Relaxed structures: TiSi2 on Ga2AsSb(110)

The contact is strained to fit the semiconductor's face, in one or more orientations, and the learned potential PET-MAD chose the terminations. DFT then relaxed each cell, with the semiconductor's middle held.

A periodic cell with two interfaces (As27Ga52Sb24Si62Ti37), relaxed in r2SCAN:
202
Lattice="-8.3514 0 0 -4.1757 -11.8105 0 -2.3158 3.2229 40.4448" pbc="T T T"
Sb -10.439 -10.334 1.044
Sb -6.264 -10.334 1.044
Ga -8.351 -6.008 1.044
Ga -4.176 -6.008 1.044
Sb -6.264 -4.429 1.044
Sb -2.088 -4.429 1.044
Ga -8.351 -0.103 1.044
Ga -4.176 -0.103 1.044
Ga -10.439 -8.755 3.132
Ga -6.264 -8.755 3.132
As -8.351 -7.381 3.132
As -4.176 -7.381 3.132
Ga -6.264 -2.85 3.132
Ga -2.088 -2.85 3.132
As -8.351 -1.476 3.132
As -4.176 -1.476 3.132
Sb -10.439 -10.334 5.22
Sb -6.264 -10.334 5.22
Ga -8.351 -6.008 5.22
Ga -4.176 -6.008 5.22
Sb -6.264 -4.429 5.22
Sb -2.088 -4.429 5.22
Ga -8.351 -0.103 5.22
Ga -4.176 -0.103 5.22
As -4.158 -7.473 7.189
As -4.153 -1.504 7.238
Ga -10.327 -8.716 7.287
As -8.303 -7.329 7.341
Ga -2.092 -2.882 7.338
Ga -6.268 -2.829 7.311
As -8.372 -1.492 7.261
Ga -6.284 -8.823 7.387
Ga -4.103 -5.982 9.073
Ga -8.345 0.032 9.191
Sb -10.322 -10.375 9.318
Ga -4.027 -0.119 9.277
Sb -6.356 -4.419 9.423
Ga -8.522 -5.962 9.46
Sb -6.219 -10.189 9.63
Sb -10.478 -4.228 9.596
As -4.128 -1.819 11.106
As -3.865 -7.315 11.189
Ti -4.355 -4.463 11.367
As -7.782 -0.826 11.457
Ga -10.387 -8.953 11.585
As -8.308 -6.799 11.887
Ga -6.572 -2.93 11.929
Ga -5.327 -9.131 12.213
Ti -5.552 0.363 12.399
Ga -9.735 -2.227 12.531
Si -6.431 -5.381 12.913
Si -2.875 0.926 13.026
Si -2.845 -4.319 13.414
Si -10.126 -6.477 13.474
Ti -8.6 -8.952 13.577
Ti -4.336 -6.588 13.616
Ti -4.263 -1.982 13.562
Ti -8.649 0.416 13.579
Ti -8.597 -4.367 13.689
Si -10.742 -10.157 14.316
Si -6.469 -7.855 14.327
Si -6.438 -3.055 14.44
Si -2.266 -0.797 14.594
Si -12.789 -9.037 14.886
Si -8.524 -1.953 14.919
Si -4.43 0.411 14.855
Si -8.517 -6.672 15.139
Si -4.402 -4.298 15.102
Ti -10.653 -7.882 15.617
Ti -6.465 -5.469 15.603
Ti -6.498 -10.21 15.692
Ti -10.638 -3.104 15.728
Ti -6.486 -0.742 15.652
Si -8.575 -9.03 16.404
Si -4.361 -6.661 16.388
Si -8.558 -4.299 16.401
Si -4.385 -1.912 16.427
Si -8.572 0.425 16.391
Si -10.664 -10.221 16.957
Si -6.471 -7.846 17
Si -10.633 -5.486 16.98
Si -6.456 -3.105 17.032
Si -2.288 -0.742 17.102
Ti -12.74 -9.031 17.715
Ti -8.547 -1.938 17.729
Ti -4.39 0.44 17.713
Ti -8.56 -6.664 17.762
Ti -4.352 -4.289 17.752
Si -10.651 -7.854 18.431
Si -6.454 -5.477 18.442
Si -6.471 -10.2 18.485
Si -10.63 -3.099 18.491
Si -6.472 -0.743 18.452
Si -8.56 -9.022 19.1
Si -4.37 -6.662 19.065
Si -8.551 -4.297 19.07
Si -4.371 -1.916 19.123
Si -8.56 0.432 19.087
Ti -10.642 -10.206 19.802
Ti -6.464 -7.838 19.782
Ti -10.639 -5.479 19.777
Ti -6.464 -3.115 19.787
Ti -2.289 -0.742 19.854
Si -12.731 -9.027 20.512
Si -8.554 -6.663 20.514
Si -4.371 -4.291 20.52
Si -8.546 -1.93 20.514
Si -4.38 0.441 20.555
Si -10.64 -7.841 21.116
Si -6.46 -5.489 21.115
Si -6.453 -0.756 21.146
Si -10.65 -3.094 21.174
Si -2.295 1.62 21.182
Ti -8.559 -4.3 21.817
Ti -8.55 -9.005 21.912
Ti -4.374 -6.669 21.868
Ti -8.553 0.418 21.861
Ti -4.373 -1.919 21.954
Si -6.49 -3.11 22.498
Si -6.459 1.591 22.518
Si -6.452 -7.84 22.611
Si -10.643 -5.47 22.583
Si -2.283 -0.727 22.649
Si -12.747 -9.059 23.182
Si -8.545 -6.651 23.212
Si -4.384 -4.309 23.191
Si -8.573 -1.909 23.253
Si -4.339 0.452 23.311
Ti -10.654 -7.856 23.849
Ti -6.457 -5.458 23.882
Ti -10.672 -3.133 23.932
Ti -6.441 -0.759 23.92
Ti -2.288 1.666 24.081
Si -8.557 -4.266 24.47
Si -12.723 -6.701 24.6
Si -8.535 0.347 24.722
Si -8.559 -8.9 24.799
Si -4.391 -1.946 24.867
Si -6.472 1.614 25.044
Si -6.432 -3.107 25.07
Si -10.654 -5.48 25.168
Si -6.48 -7.71 25.291
Ga -10.635 -0.822 25.455
Ti -12.765 -9.058 25.964
Ti -4.573 -4.536 25.971
Ti -8.413 -6.309 26.053
Ti -8.455 -2.099 26.075
Ti -4.472 0.474 26.147
Ga -10.492 -7.755 26.55
Ga -10.686 -3.406 26.644
As -2.409 1.72 26.984
As -6.92 -4.181 27.166
Ga -8.668 0.329 27.246
As -6.464 1.567 27.529
Sb -12.688 -6.906 28.56
Sb -4.404 -1.031 28.658
Sb -8.541 -7.002 28.811
Ga -6.418 -8.535 29.011
Ga -10.79 -2.751 29.023
Ga -6.34 -2.761 29.107
Sb -8.571 -1.346 29.218
Ga -10.661 -8.483 29.389
Ga -12.738 -5.581 30.943
Ga -4.387 0.375 30.903
Ga -8.551 -5.48 30.966
As -10.687 -4.174 31.042
As -2.312 1.805 31.044
As -6.43 -4.165 31.127
Ga -8.586 0.466 31.131
As -6.474 1.752 31.241
Ga -6.503 -8.673 33.149
Sb -12.759 -7.107 33.097
Sb -8.57 -7.063 33.093
Ga -10.689 -2.791 33.135
Sb -8.582 -1.225 33.145
Sb -4.382 -1.16 33.073
Ga -10.651 -8.636 33.233
Ga -6.449 -2.762 33.171
Ga -12.755 -5.533 35.225
Ga -8.579 -5.533 35.225
As -10.667 -4.158 35.225
As -6.491 -4.158 35.225
Ga -8.579 0.373 35.225
Ga -4.404 0.373 35.225
As -10.667 1.747 35.225
As -6.491 1.747 35.225
Ga -10.667 -8.69 37.313
Ga -6.491 -8.69 37.313
Sb -12.755 -7.112 37.313
Sb -8.579 -7.112 37.313
Ga -10.667 -2.785 37.313
Ga -6.491 -2.785 37.313
Sb -8.579 -1.206 37.313
Sb -4.404 -1.206 37.313
Ga -12.755 -5.533 39.401
Ga -8.579 -5.533 39.401
As -10.667 -4.158 39.401
As -6.491 -4.158 39.401
Ga -8.579 0.373 39.401
Ga -4.404 0.373 39.401
As -10.667 1.747 39.401
As -6.491 1.747 39.401

A periodic cell with two interfaces (As29Ga52Sb24Si60Ti36), relaxed in r2SCAN:
201
Lattice="-8.3514 0 0 -4.1757 -11.8105 0 -2.0864 -2.097 40.2196" pbc="T T T"
Sb -10.439 -10.334 1.044
Sb -6.264 -10.334 1.044
Ga -8.351 -6.008 1.044
Ga -4.176 -6.008 1.044
Sb -6.264 -4.429 1.044
Sb -2.088 -4.429 1.044
Ga -8.351 -0.103 1.044
Ga -4.176 -0.103 1.044
Ga -10.439 -8.755 3.132
Ga -6.264 -8.755 3.132
As -8.351 -7.381 3.132
As -4.176 -7.381 3.132
Ga -6.264 -2.85 3.132
Ga -2.088 -2.85 3.132
As -8.351 -1.476 3.132
As -4.176 -1.476 3.132
Ga -12.527 -11.913 5.22
Ga -8.351 -11.913 5.22
Sb -10.439 -10.334 5.22
Sb -6.264 -10.334 5.22
Ga -8.351 -6.008 5.22
Ga -4.176 -6.008 5.22
Sb -6.264 -4.429 5.22
Sb -2.088 -4.429 5.22
As -8.367 -7.425 7.232
As -4.212 -7.412 7.242
As -4.18 -1.505 7.229
Ga -2.074 -2.805 7.274
As -8.332 -1.474 7.284
Ga -10.479 -8.773 7.36
Ga -6.272 -8.783 7.351
Ga -6.271 -2.901 7.405
Ga -8.24 -11.907 9.23
Ga -8.366 -5.994 9.196
Ga -4.278 -6.035 9.274
Sb -2.192 -4.419 9.331
Ga -12.509 -11.949 9.375
Sb -10.371 -10.394 9.457
Sb -6.189 -10.257 9.617
Sb -6.305 -4.334 9.713
As -4.1 -7.681 11.192
As -8.395 -7.402 11.232
As -8.256 -1.711 11.338
As -4.312 -1.304 11.385
Ti -8.894 -4.268 11.606
Ga -10.361 -9.093 11.837
Ga -6.71 -11.374 12.073
Ga -3.124 -4.323 12.056
Ga -6.198 -6.248 12.151
Ti -6.202 -8.813 12.584
Ti -10.235 -11.627 12.727
Ti -6.215 -3.776 12.661
Ti -10.344 -6.598 12.88
Ti -2.045 -1.918 12.923
Si -8.314 -10.086 13.496
Si -12.433 -12.516 13.565
Si -4.166 -7.73 13.667
Si -8.189 -5.368 13.709
Si -4.148 -2.958 13.803
Si -4.076 -10.142 13.864
Si -8.235 -7.754 14.127
Si -8.27 -12.44 14.247
Si -4.12 -5.38 14.17
Si -8.275 -3.001 14.196
Ti -10.376 -8.913 14.712
Ti -6.144 -11.306 14.767
Ti -2.012 -4.206 14.819
Ti -6.188 -6.553 14.896
Ti -6.185 -1.813 14.938
Si -6.164 -8.949 15.527
Si -10.387 -11.253 15.575
Si -10.362 -6.564 15.619
Si -6.183 -4.183 15.63
Si -2.006 -1.842 15.658
Si -8.269 -10.104 16.114
Si -12.447 -12.471 16.233
Si -4.099 -7.739 16.238
Si -8.27 -5.375 16.217
Si -4.088 -3.018 16.296
Ti -12.447 -10.105 16.905
Ti -8.26 -7.747 16.937
Ti -8.274 -12.449 16.975
Ti -4.091 -5.389 16.987
Ti -8.268 -3.011 16.974
Si -6.179 -11.277 17.603
Si -10.361 -8.92 17.604
Si -6.189 -6.557 17.647
Si -10.351 -4.202 17.655
Si -6.175 -1.837 17.665
Si -10.368 -11.276 18.298
Si -6.177 -8.921 18.299
Si -10.35 -6.568 18.314
Si -2.009 -1.83 18.315
Si -6.177 -4.199 18.363
Ti -8.274 -10.095 18.937
Ti -12.449 -12.458 18.963
Ti -4.096 -7.74 18.974
Ti -8.269 -5.379 18.987
Ti -4.087 -3.021 19.008
Si -8.276 -12.454 19.725
Si -12.448 -10.1 19.721
Si -8.268 -7.743 19.733
Si -8.267 -3.01 19.74
Si -4.09 -5.387 19.763
Si -6.179 -11.282 20.309
Si -10.365 -8.91 20.312
Si -10.351 -4.202 20.337
Si -6.181 -6.557 20.356
Si -6.183 -1.827 20.357
Ti -10.368 -11.273 21.093
Ti -6.173 -8.922 21.095
Ti -10.359 -6.561 21.141
Ti -6.179 -4.192 21.105
Ti -2.009 -1.832 21.082
Si -12.462 -12.452 21.744
Si -8.273 -10.093 21.716
Si -4.106 -7.726 21.831
Si -8.266 -5.372 21.752
Si -4.08 -3.018 21.79
Si -8.278 -12.468 22.409
Si -12.438 -10.092 22.437
Si -8.268 -7.742 22.427
Si -8.272 -3 22.416
Si -4.09 -5.367 22.495
Ti -6.196 -11.268 23.073
Ti -10.351 -8.888 23.115
Ti -6.192 -6.564 23.134
Ti -10.333 -4.186 23.105
Ti -6.183 -1.843 23.114
Si -10.396 -11.251 23.882
Si -6.147 -8.924 23.922
Si -6.159 -4.21 23.91
Si -2.028 -1.83 23.93
Si -10.377 -6.524 23.951
Si -12.491 -12.402 24.317
Si -8.254 -10.148 24.302
Si -8.26 -5.43 24.375
Si -4.063 -3.039 24.404
Si -4.054 -7.686 24.48
Ti -8.328 -12.497 25.158
Ti -8.268 -3.005 25.193
Ti -8.35 -7.828 25.264
Ti -12.435 -10.035 25.384
Ti -4.013 -5.241 25.535
As -6.367 -1.543 25.792
Ga -6.032 -6.783 25.907
Ga -5.945 -11.871 25.983
As -10.382 -8.919 26.576
As -10.396 -3.66 26.598
Ga -8.369 -10.32 26.797
Ga -8.368 -5.151 26.845
As -6.173 -9.138 26.883
As -6.151 -3.866 26.899
Sb -12.533 -12.291 28.433
Sb -4.097 -6.239 28.463
Sb -8.338 -12.445 28.551
Ga -1.989 -2.242 28.693
Ga -10.564 -8.015 28.867
Ga -6.334 -2.189 28.856
Ga -6.043 -7.918 29.048
Sb -8.34 -6.604 28.965
Ga -12.547 -10.945 30.726
Ga -8.344 -10.828 30.707
Ga -4.152 -4.897 30.734
As -10.485 -9.515 30.831
As -6.22 -9.492 30.912
Ga -8.357 -4.849 30.902
As -10.437 -3.501 30.863
As -6.249 -3.532 30.925
Sb -12.519 -12.424 32.899
Sb -8.339 -12.386 32.862
Ga -10.456 -8.122 32.905
Sb -8.36 -6.536 32.92
Sb -4.164 -6.497 32.852
Ga -2.086 -2.165 32.946
Ga -6.245 -8.086 32.953
Ga -6.244 -2.154 32.968
Ga -12.526 -10.852 35
Ga -8.35 -10.852 35
As -10.438 -9.478 35
As -6.262 -9.478 35
Ga -8.35 -4.947 35
Ga -4.174 -4.947 35
As -10.438 -3.573 35
As -6.262 -3.573 35
Sb -12.526 -12.431 37.088
Sb -8.35 -12.431 37.088
Ga -10.438 -8.105 37.088
Ga -6.262 -8.105 37.088
Sb -8.35 -6.526 37.088
Sb -4.174 -6.526 37.088
Ga -6.262 -2.2 37.088
Ga -2.086 -2.2 37.088
Ga -12.526 -10.852 39.176
Ga -8.35 -10.852 39.176
As -10.438 -9.478 39.176
As -6.262 -9.478 39.176
Ga -8.35 -4.947 39.176
Ga -4.174 -4.947 39.176
As -10.438 -3.573 39.176
As -6.262 -3.573 39.176

A periodic cell with two interfaces (As28Ga49Sb24Si78Ti40), relaxed in r2SCAN:
219
Lattice="-8.3514 0 0 -4.1757 -11.8105 0 -0.2217 4.3286 43.3796" pbc="T T T"
Sb -10.439 -10.334 1.044
Sb -6.264 -10.334 1.044
Ga -8.351 -6.008 1.044
Ga -4.176 -6.008 1.044
Sb -6.264 -4.429 1.044
Sb -2.088 -4.429 1.044
Ga -8.351 -0.103 1.044
Ga -4.176 -0.103 1.044
Ga -10.439 -8.755 3.132
Ga -6.264 -8.755 3.132
As -8.351 -7.381 3.132
As -4.176 -7.381 3.132
Ga -6.264 -2.85 3.132
Ga -2.088 -2.85 3.132
As -8.351 -1.476 3.132
As -4.176 -1.476 3.132
Sb -10.439 -10.334 5.22
Sb -6.264 -10.334 5.22
Ga -8.351 -6.008 5.22
Ga -4.176 -6.008 5.22
Sb -6.264 -4.429 5.22
Sb -2.088 -4.429 5.22
Ga -8.351 -0.103 5.22
Ga -4.176 -0.103 5.22
As -8.33 -7.391 7.229
As -4.193 -7.38 7.223
As -8.348 -1.582 7.188
As -4.184 -1.594 7.195
Ga -6.259 -8.765 7.366
Ga -10.441 -8.736 7.363
Ga -6.273 -2.959 7.436
Ga -2.083 -2.971 7.468
Ga -8.344 0.131 8.883
Ga -4.207 0.129 8.88
Ga -8.316 -5.915 9.185
Ga -4.201 -5.907 9.185
Sb -6.276 -10.319 9.518
Sb -10.452 -10.207 9.551
Sb -2.08 -4.455 9.774
Sb -6.263 -4.325 9.815
As -4.231 -7.8 10.873
As -8.306 -7.871 10.98
As -8.191 -1.161 11.005
As -4.387 -1.13 11.048
Ti -10.438 -9.107 12.423
Ga -4.977 -9.373 12.536
Ti -2.172 0.081 12.534
Ti -6.306 -6.801 12.633
Ti -6.307 -2.273 12.576
Si -7.72 0.442 12.638
Si -4.941 0.468 12.64
Si -7.664 -9.416 12.664
Si -9.044 -6.569 12.745
Si -3.554 -6.619 12.732
Si -7.856 -4.46 12.73
Si -4.753 -4.501 12.727
Ti -2.13 -4.49 12.722
Si -9.106 -2.38 12.723
Si -3.517 -2.425 12.731
Si -11.875 -9.199 14.706
Si -9.081 -9.131 14.705
Si -7.699 -2.116 14.741
Ti -6.313 0.241 14.749
Si -3.567 0.213 14.717
Si -0.72 0.286 14.701
Ti -6.303 -9.147 14.77
Ti -10.474 -6.826 14.805
Si -7.712 -6.845 14.791
Si -4.909 -6.83 14.758
Ti -6.305 -4.472 14.774
Si -4.913 -2.086 14.76
Ti -2.128 -2.076 14.798
Si -3.524 -4.486 14.854
Si -9.08 -4.442 14.852
Si -9.819 -8.052 16.92
Si -6.983 -7.982 16.923
Ti -4.223 -8.019 16.893
Ti -8.399 -5.658 16.942
Si -5.635 -5.666 16.907
Si -2.805 -5.64 16.942
Si -9.823 -3.291 16.934
Si -6.986 -3.262 16.902
Ti -4.233 -3.271 16.93
Si -5.65 -0.956 16.901
Ti -8.405 -0.913 16.881
Si -2.809 -0.876 16.917
Ti -4.228 1.442 16.881
Si -1.467 1.414 16.881
Si -6.985 1.471 16.868
Si -11.171 -7.987 19.03
Ti -8.401 -8.017 19.034
Si -5.635 -8.039 19.028
Si -6.983 -5.632 19.043
Ti -4.23 -5.649 19.036
Ti -8.399 -3.293 19.025
Si -5.647 -3.316 19.034
Si -2.817 -3.271 19.043
Si -1.458 -0.95 19.025
Si -6.993 -0.894 19.014
Ti -4.232 -0.924 19.019
Ti -8.4 1.436 19.012
Si -5.639 1.409 19.019
Si -2.809 1.46 19.023
Si -9.809 -5.671 19.056
Si -4.908 -9.173 21.146
Si -9.064 -2.083 21.138
Si -3.547 -2.125 21.127
Ti -10.487 -9.195 21.161
Si -7.725 -9.228 21.155
Si -3.557 -6.86 21.165
Si -9.084 -6.817 21.162
Ti -6.316 -6.836 21.171
Ti -10.491 -4.469 21.177
Si -7.722 -4.501 21.153
Si -4.901 -4.443 21.157
Ti -6.317 -2.106 21.154
Si -7.731 0.225 21.151
Ti -2.136 0.25 21.17
Si -4.902 0.282 21.153
Si -4.881 -2.129 23.244
Ti -2.132 -2.11 23.224
Si -11.931 -9.208 23.26
Si -9.065 -9.17 23.294
Ti -6.312 -9.202 23.275
Si -7.739 -6.858 23.304
Ti -10.493 -6.838 23.279
Si -4.901 -6.801 23.29
Si -9.06 -4.467 23.276
Ti -6.311 -4.476 23.273
Si -3.56 -4.487 23.298
Si -7.72 -2.131 23.305
Si -3.557 0.23 23.302
Si -9.058 0.256 23.305
Ti -6.324 0.259 23.273
Si -9.789 -3.3 25.326
Si -5.489 -0.941 25.285
Si -9.827 -8.083 25.434
Si -7.024 -7.998 25.388
Ti -4.238 -8.011 25.434
Si -11.171 -5.626 25.424
Si -7.084 -3.372 25.368
Ti -4.283 -3.288 25.448
Si -2.731 -0.928 25.383
Si -1.451 1.405 25.424
Si -6.998 1.544 25.412
Ti -8.415 -5.662 25.49
Si -5.628 -5.625 25.467
Ti -8.304 -0.907 25.501
Ti -4.286 1.404 25.483
Si -6.384 -2.053 27.21
Si -2.731 -3.216 27.348
Si -6.184 0.458 27.401
Si -11.103 -7.938 27.494
Si -5.718 -7.937 27.5
Ti -4.18 -5.59 27.548
Si -1.483 -0.98 27.49
Si -2.787 1.445 27.493
Ti -8.399 -7.959 27.573
Si -9.93 -5.773 27.584
Si -6.855 -5.725 27.579
Ti -8.507 -3.4 27.594
Ti -4.086 -1.03 27.552
Ti -8.499 1.612 27.623
Ga -6.381 -4.362 29.596
Ga -10.459 -4.443 29.698
As -4.263 -2.917 29.669
Ga -6.489 1.548 29.666
As -4.505 -8.809 29.874
Ga -2.424 1.594 29.92
As -8.449 -2.941 30.033
As -4.474 2.987 30.002
Sb -6.467 -5.929 31.775
Sb -6.42 -0.093 31.784
Sb -10.641 -5.942 31.874
Ga -4.372 -1.76 31.916
Sb -2.302 -0.151 31.867
Ga -8.562 -7.496 32.037
Ga -4.386 -7.498 32.006
Ga -8.505 -1.609 32.097
Ga -6.461 -4.434 33.944
Ga -6.438 1.474 33.908
Ga -2.302 1.478 33.941
Ga -10.662 -4.387 33.987
As -4.397 -3.042 34.033
As -8.547 2.84 33.993
As -4.371 2.876 34.036
As -8.549 -3.061 34.072
Sb -6.476 -0.072 36.044
Ga -8.561 -7.572 36.106
Ga -4.387 -7.589 36.08
Sb -10.655 -6.004 36.057
Sb -6.471 -6.005 36.051
Ga -8.557 -1.656 36.111
Ga -4.395 -1.654 36.098
Sb -2.298 -0.086 36.056
Ga -10.661 -4.427 38.16
Ga -6.485 -4.427 38.16
As -8.573 -3.053 38.16
As -4.397 -3.053 38.16
Ga -6.485 1.478 38.16
Ga -2.31 1.478 38.16
As -8.573 2.852 38.16
As -4.397 2.852 38.16
Ga -8.573 -7.585 40.248
Ga -4.397 -7.585 40.248
Sb -10.661 -6.006 40.248
Sb -6.485 -6.006 40.248
Ga -8.573 -1.679 40.248
Ga -4.397 -1.679 40.248
Sb -6.485 -0.101 40.248
Sb -2.31 -0.101 40.248
Ga -10.661 -4.427 42.336
Ga -6.485 -4.427 42.336
As -8.573 -3.053 42.336
As -4.397 -3.053 42.336
Ga -6.485 1.478 42.336
Ga -2.31 1.478 42.336
As -8.573 2.852 42.336
As -4.397 2.852 42.336

A periodic cell with two interfaces (As26Ga48Sb24Si80Ti41), relaxed in r2SCAN:
219
Lattice="-8.3514 0 0 -4.1757 -11.8105 0 -1.9788 -5.3551 43.0416" pbc="T T T"
Ga -12.527 -11.913 1.044
Ga -8.351 -11.913 1.044
Sb -10.439 -10.334 1.044
Sb -6.264 -10.334 1.044
Ga -8.351 -6.008 1.044
Ga -4.176 -6.008 1.044
Sb -6.264 -4.429 1.044
Sb -2.088 -4.429 1.044
Ga -10.439 -8.755 3.132
Ga -6.264 -8.755 3.132
As -8.351 -7.381 3.132
As -4.176 -7.381 3.132
Ga -6.264 -2.85 3.132
Ga -2.088 -2.85 3.132
As -8.351 -1.476 3.132
As -4.176 -1.476 3.132
Ga -12.527 -11.913 5.22
Ga -8.351 -11.913 5.22
Sb -10.439 -10.334 5.22
Sb -6.264 -10.334 5.22
Ga -8.351 -6.008 5.22
Ga -4.176 -6.008 5.22
Sb -6.264 -4.429 5.22
Sb -2.088 -4.429 5.22
As -4.188 -7.37 7.224
As -8.316 -7.348 7.237
As -4.218 -1.562 7.25
As -8.368 -1.513 7.229
Ga -6.269 -8.743 7.277
Ga -10.41 -8.726 7.361
Ga -6.31 -2.95 7.419
Ga -2.098 -2.95 7.445
Ga -4.167 -11.671 9.027
Ga -8.357 -11.737 9.053
Ga -4.339 -5.912 9.212
Ga -8.195 -6.094 9.386
Sb -6.319 -10.18 9.472
Sb -10.422 -10.138 9.69
Sb -2.082 -4.548 9.829
Sb -6.308 -4.216 9.762
Ti -10.449 -7.351 10.653
As -4.695 -7.847 10.8
Ga -7.942 -8.226 10.916
As -12.406 -13.115 11.007
As -8.318 -13.135 11.196
Ti -6.221 -2.482 12.626
Ti -6.079 -11.948 12.714
Ti -10.373 -9.464 12.702
Ti -1.999 -4.843 12.737
Si -11.727 -11.721 12.779
Si -9.203 -11.715 12.806
Si -7.277 -9.6 12.837
Si -4.774 -9.601 12.843
Ti -6.147 -7.178 12.828
Si -3.441 -7.062 12.772
Si -9.052 -7.043 12.793
Si -7.524 -4.801 12.83
Si -8.962 -2.648 12.828
Si -4.861 -4.879 12.875
Si -3.088 -2.581 12.856
Si -9.615 -13.085 14.835
Ti -12.45 -13.071 14.889
Si -6.931 -13.05 14.896
Ti -8.263 -10.705 14.935
Si -9.613 -8.325 14.886
Ti -4.09 -8.331 14.931
Si -2.729 -5.982 14.944
Si -6.908 -3.611 14.904
Ti -4.101 -3.607 14.945
Si -5.448 -10.719 14.953
Si -11.055 -10.635 14.952
Si -6.926 -8.348 14.951
Ti -8.268 -5.994 14.97
Si -5.456 -5.978 14.974
Si -9.636 -3.671 14.986
Ti -10.343 -11.892 17.032
Si -7.532 -11.884 17.069
Si -4.821 -11.897 17.057
Si -11.713 -9.511 17.075
Si -8.999 -9.518 17.066
Ti -6.18 -9.522 17.084
Ti -10.347 -7.163 17.074
Si -7.525 -7.158 17.101
Si -4.828 -7.167 17.092
Si -8.998 -4.804 17.096
Ti -6.192 -4.788 17.08
Si -3.374 -4.803 17.075
Si -7.535 -2.426 17.05
Si -4.844 -2.435 17.068
Ti -2.022 -2.428 17.061
Si -11.09 -13.058 19.183
Ti -8.269 -13.068 19.203
Si -5.448 -13.069 19.195
Si -9.627 -10.709 19.19
Si -6.919 -10.703 19.205
Ti -4.097 -10.702 19.198
Si -11.09 -8.34 19.211
Ti -8.272 -8.345 19.213
Si -5.454 -8.341 19.212
Si -9.628 -5.985 19.211
Si -6.904 -5.976 19.209
Ti -4.088 -5.981 19.213
Ti -8.261 -3.611 19.2
Si -5.443 -3.617 19.197
Si -2.734 -3.619 19.198
Si -7.544 -14.252 21.334
Si -13.175 -14.246 21.324
Ti -10.354 -14.24 21.321
Si -11.711 -11.885 21.322
Si -9 -11.887 21.339
Ti -6.177 -11.887 21.324
Ti -10.352 -9.525 21.339
Si -7.535 -9.529 21.341
Si -4.82 -9.52 21.34
Si -8.999 -7.157 21.332
Ti -6.184 -7.163 21.335
Si -3.365 -7.165 21.344
Si -7.544 -4.8 21.326
Si -4.827 -4.797 21.34
Ti -2.012 -4.802 21.335
Si -6.933 -13.064 23.448
Si -6.894 -3.623 23.429
Ti -12.457 -13.053 23.457
Si -9.619 -13.065 23.487
Si -11.075 -10.717 23.471
Ti -8.268 -10.704 23.478
Si -5.448 -10.704 23.452
Si -9.622 -8.322 23.482
Si -6.926 -8.344 23.478
Ti -4.1 -8.342 23.481
Ti -8.247 -5.993 23.46
Si -5.427 -5.995 23.461
Si -2.745 -5.988 23.488
Si -9.636 -3.62 23.451
Ti -4.09 -3.616 23.479
Si -11.726 -14.295 25.529
Si -8.986 -4.791 25.539
Ti -6.197 -14.242 25.576
Ti -10.364 -11.892 25.645
Si -7.525 -11.887 25.623
Si -4.837 -11.89 25.631
Si -11.756 -9.565 25.574
Si -8.982 -9.46 25.612
Ti -6.17 -9.53 25.596
Ti -10.363 -7.153 25.647
Ti -6.185 -4.813 25.556
Si -9.007 -14.268 25.654
Si -7.517 -7.156 25.685
Si -4.817 -7.157 25.67
Si -3.383 -4.788 25.656
Si -10.909 -8.61 27.615
Si -11.113 -13.27 27.71
Si -5.21 -13.243 27.687
Si -7.128 -10.543 27.713
Si -5.624 -8.383 27.75
Si -6.914 -5.872 27.745
Si -9.632 -5.834 27.738
Ti -8.243 -3.661 27.734
Si -2.561 -3.667 27.74
Ti -8.266 -13.025 27.772
Ti -4.03 -10.749 27.781
Si -9.6 -10.64 27.808
Ti -4.088 -5.958 27.847
Si -5.598 -3.653 27.765
Ti -8.325 -8.293 27.95
As -6.2 -11.951 29.33
Ga -8.231 -14.871 29.516
As -10.243 -12.085 29.556
Ga -4.053 -8.362 29.602
Ga -6.357 -7.124 29.745
As -10.308 -6.948 29.731
Sb -12.423 -15.608 31.012
Sb -8.232 -9.42 31.217
Ga -6.371 -5.557 31.689
Ga -10.139 -11.14 31.839
Ga -6.297 -11.1 31.767
Sb -4.035 -9.77 31.762
Ga -10.176 -5.447 31.752
Sb -4.123 -4.182 31.762
Ga -12.416 -14.168 33.315
Ga -8.252 -14.126 33.623
As -6.166 -12.758 33.593
Ga -8.232 -8.256 33.609
As -10.326 -12.757 33.666
Ga -4.075 -8.064 33.731
As -10.263 -6.826 33.781
As -6.222 -6.815 33.796
Sb -12.419 -15.587 35.62
Sb -8.234 -15.681 35.743
Ga -6.154 -11.392 35.72
Sb -8.246 -9.825 35.708
Sb -4.073 -9.787 35.73
Ga -10.341 -11.382 35.75
Ga -10.285 -5.405 35.79
Ga -6.191 -5.392 35.797
Ga -12.418 -14.111 37.822
Ga -8.242 -14.111 37.822
As -10.33 -12.736 37.822
As -6.154 -12.736 37.822
Ga -8.242 -8.205 37.822
Ga -4.067 -8.205 37.822
As -10.33 -6.831 37.822
As -6.154 -6.831 37.822
Sb -12.418 -15.69 39.91
Sb -8.242 -15.69 39.91
Ga -10.33 -11.363 39.91
Ga -6.154 -11.363 39.91
Sb -8.242 -9.784 39.91
Sb -4.067 -9.784 39.91
Ga -10.33 -5.458 39.91
Ga -6.154 -5.458 39.91
Ga -12.418 -14.111 41.998
Ga -8.242 -14.111 41.998
As -10.33 -12.736 41.998
As -6.154 -12.736 41.998
Ga -8.242 -8.205 41.998
Ga -4.067 -8.205 41.998
As -10.33 -6.831 41.998
As -6.154 -6.831 41.998
